Relaxed surfaces of Ti4C3Ga (P63/mmc)

Miller indices refer to the conventional cell with roughly a = 3.1 Å, c = 23.4 Å. A slab's termination, or an adsorbate's site, needn't be the most stable one. Unless it was free, the lattice is the bulk crystal's, which may come from another functional.

A (0001) slab (6 C, 2 Ga and 8 Ti atoms), relaxed in r2SCAN with the first 9 atoms held:
16
Lattice="3.0803 0 0 -1.5401 2.6676 0 0 0 35.6827" pbc="T T F"
Ti 0 1.778 11.945
C 0 0 13.144
Ti 1.54 0.889 14.342
C 0 1.778 15.69
Ti 0 0 16.745
Ga 1.54 0.889 18.937
Ti 0 0 21.129
C 0 1.778 22.185
Ti 1.54 0.889 23.533
Ga 0 1.778 7.387
Ti 0 0 9.54
C 1.54 0.889 10.607
C 0 0 24.733
Ti 0 1.778 25.921
C 1.54 0.889 27.306
Ti 0 0 28.31

A (10-10) slab (24 C, 8 Ga and 32 Ti atoms), relaxed in r2SCAN:
64
Lattice="3.0803 0 0 0 23.1748 0 0 0 29.8164" pbc="T T F"
Ga 0 17.381 7.749
Ti 1.54 15.174 8.423
Ti 1.54 19.588 8.423
C 0 14.1 9.17
C 0 20.662 9.17
Ga 1.54 17.381 10.102
Ti 1.54 12.863 10.207
Ti 1.54 21.899 10.207
C 0 11.602 10.912
C 0 23.161 10.912
Ti 0 15.248 10.99
Ti 0 19.514 10.99
Ti 1.54 1.128 11.863
Ti 1.54 10.459 11.863
C 1.54 14.146 11.873
C 1.54 20.616 11.873
C 0 2.52 12.612
C 0 9.068 12.612
Ti 0 12.842 12.758
Ti 0 21.92 12.758
Ga 0 17.381 12.863
Ti 1.54 3.563 13.468
Ti 1.54 8.024 13.468
C 1.54 11.602 13.587
C 1.54 23.16 13.587
Ti 1.54 15.207 13.666
Ti 1.54 19.556 13.666
Ti 0 1.199 14.443
Ga 0 5.794 14.397
Ti 0 10.388 14.443
C 0 14.133 14.53
C 0 20.63 14.53
C 1.54 2.545 15.287
C 1.54 9.042 15.287
Ti 1.54 12.786 15.373
Ga 1.54 17.381 15.419
Ti 1.54 21.976 15.373
C 0 0.015 16.23
Ti 0 3.619 16.15
Ti 0 7.968 16.15
C 0 11.573 16.23
Ti 0 15.151 16.348
Ti 0 19.612 16.348
Ga 1.54 5.794 16.954
Ti 1.54 1.254 17.058
Ti 1.54 10.333 17.058
C 1.54 14.107 17.204
C 1.54 20.655 17.204
C 0 2.559 17.944
C 0 9.028 17.944
Ti 0 12.715 17.954
Ti 0 22.047 17.954
Ti 1.54 3.66 18.827
Ti 1.54 7.927 18.827
C 1.54 0.014 18.904
C 1.54 11.573 18.904
Ti 0 1.275 19.609
Ti 0 10.312 19.609
Ga 0 5.794 19.714
C 1.54 2.512 20.646
C 1.54 9.075 20.646
Ti 0 3.586 21.394
Ti 0 8.001 21.394
Ga 1.54 5.794 22.067

A (10-11) slab (24 C, 8 Ga and 32 Ti atoms), relaxed in r2SCAN with the first 38 atoms held:
64
Lattice="3.0803 0 0 1.5401 23.3278 0 0 0 29.9082" pbc="T T F"
C 3.08 10.901 11.737
Ti 1.54 21.324 12.042
Ti 3.08 14.479 12.149
C 3.08 1.716 12.47
Ti 1.54 9.609 12.483
Ti 3.08 18.835 12.65
C 1.54 13.329 12.912
C 3.08 22.413 13.062
C 3.08 8.169 13.213
Ti 1.54 2.663 13.474
Ti 3.08 11.888 13.641
C 1.54 19.782 13.654
Ti 1.54 7.018 13.975
Ti 3.08 0.174 14.082
Ga 3.08 16.454 14.166
C 1.54 10.596 14.387
Ga 3.08 4.739 14.608
Ti 3.08 21.019 14.692
Ti 1.54 14.174 14.799
C 1.54 1.411 15.12
Ti 3.08 9.304 15.133
Ti 1.54 18.53 15.3
C 3.08 13.024 15.562
C 1.54 22.108 15.712
C 1.54 7.864 15.863
Ti 3.08 2.358 16.124
Ti 1.54 11.583 16.291
C 3.08 19.477 16.304
Ti 3.08 6.713 16.625
Ti 3.08 23.196 16.733
Ga 1.54 16.149 16.816
C 3.08 10.291 17.037
Ga 1.54 4.434 17.258
Ti 1.54 20.714 17.342
Ti 3.08 13.869 17.449
C 3.08 1.106 17.77
Ti 1.54 8.999 17.784
C 1.54 12.719 18.212
Ti 3.08 19.439 7.649
C 1.54 20.502 8.3
Ga 3.08 16.976 8.972
Ti 3.08 21.617 9.532
Ti 1.54 14.741 9.603
Ti 1.54 19.137 10.016
C 3.08 13.574 10.215
C 1.54 22.78 10.398
C 3.08 20.137 11.027
Ti 1.54 12.227 11.125
Ti 1.54 0.466 11.514
Ga 1.54 16.77 11.469
C 3.08 21.752 18.41
C 3.08 7.601 18.513
Ti 1.54 2.082 18.781
Ti 3.08 11.279 18.86
Ti 1.54 6.408 19.273
Ti 1.54 22.943 19.264
C 1.54 10.041 19.713
Ga 3.08 4.149 19.87
Ti 3.08 8.707 20.3
C 1.54 0.73 20.446
C 1.54 7.351 21.202
Ti 3.08 1.735 21.295
Ti 3.08 6.18 21.8
Ga 1.54 3.883 22.189

A (10-12) slab (24 C, 8 Ga and 32 Ti atoms), relaxed in r2SCAN:
64
Lattice="3.0803 0 0 0 23.781 0 0 0 29.314" pbc="T T F"
Ti 0 18.84 7.684
C 1.54 19.799 8.466
Ga 0 16.348 8.755
Ti 1.54 14.128 9.137
C 0 12.911 9.624
Ti 0 20.784 9.794
Ti 1.54 18.31 10.07
Ti 1.54 11.468 10.34
C 0 10.081 10.749
C 1.54 21.851 10.726
C 0 19.185 11.175
Ga 1.54 15.888 11.26
Ti 1.54 8.765 11.43
Ti 0 13.607 11.656
C 0 7.246 11.869
Ti 0 22.772 11.894
C 1.54 12.334 12.247
Ti 1.54 20.264 12.304
Ti 1.54 6.051 12.48
Ti 0 17.761 12.72
Ti 0 10.878 12.826
C 1.54 0.171 12.89
Ga 0 3.716 13.013
C 1.54 9.496 13.365
C 0 21.324 13.363
C 1.54 18.644 13.778
Ti 0 1.085 13.886
Ti 0 8.134 13.943
Ga 0 15.31 14.021
Ti 1.54 12.969 14.211
Ti 1.54 22.358 14.436
C 1.54 6.656 14.476
C 0 11.739 14.838
Ti 0 19.818 14.878
Ti 0 5.426 15.103
Ga 1.54 3.085 15.293
Ti 1.54 10.261 15.371
Ti 1.54 17.31 15.428
C 0 23.531 15.536
C 0 8.899 15.949
C 1.54 20.852 15.951
Ga 1.54 14.679 16.301
C 0 18.223 16.424
Ti 1.54 7.517 16.488
Ti 1.54 0.634 16.594
Ti 0 12.344 16.834
Ti 0 21.912 17.01
C 0 6.061 17.067
C 1.54 11.148 17.445
Ti 1.54 19.404 17.421
Ti 1.54 4.788 17.658
Ti 0 9.63 17.884
Ga 0 2.507 18.054
C 1.54 22.991 18.139
C 1.54 8.314 18.565
C 0 20.325 18.588
Ti 0 6.926 18.974
Ti 0 0.085 19.244
Ti 1.54 21.392 19.52
C 1.54 5.483 19.69
Ti 0 4.267 20.177
Ga 1.54 2.046 20.559
C 0 22.377 20.848
Ti 1.54 23.336 21.63
